Relaxed crystal structures

CsPt2Ga (I-42d), relaxed in r2SCAN+rVV10:
{"group": "I-42d", "cell": {"a": 7.602, "c": 7.326}, "sites": [["Ga", "4a", 0, 0, 0], ["Pt", "8d", 0.1464, 0.25, 0.125], ["Cs", "4b", 0, 0, 0.5]]}

LuGaAs2 (P3m1), relaxed in r2SCAN+rVV10:
{"group": "P3m1", "cell": {"a": 4.026, "c": 6.688}, "sites": [["Lu", "1a", 0, 0, 0], ["As", "1b", "1/3", "2/3", 0.2872], ["Ga", "1c", "2/3", "1/3", 0.442], ["As", "1c", "2/3", "1/3", 0.7935]]}

GaSi2As (R3m), relaxed in r2SCAN+rVV10:
{"group": "R3m", "cell": {"a": 3.906, "c": 19.282}, "sites": [["Ga", "3a", 0, 0, 0], ["Si", "3a", 0, 0, 0.1251], ["Si", "3a", 0, 0, 0.4971], ["As", "3a", 0, 0, 0.6201]]}

InGaAs2 (P-4m2), relaxed in r2SCAN+rVV10:
{"group": "P-4m2", "cell": {"a": 4.136, "c": 11.799}, "sites": [["As", "1a", 0, 0, 0], ["Ga", "2g", 0, 0.5, 0.116], ["As", "2f", 0.5, 0.5, 0.2308], ["In", "2g", 0, 0.5, 0.6341], ["As", "1d", 0, 0, 0.5]]}
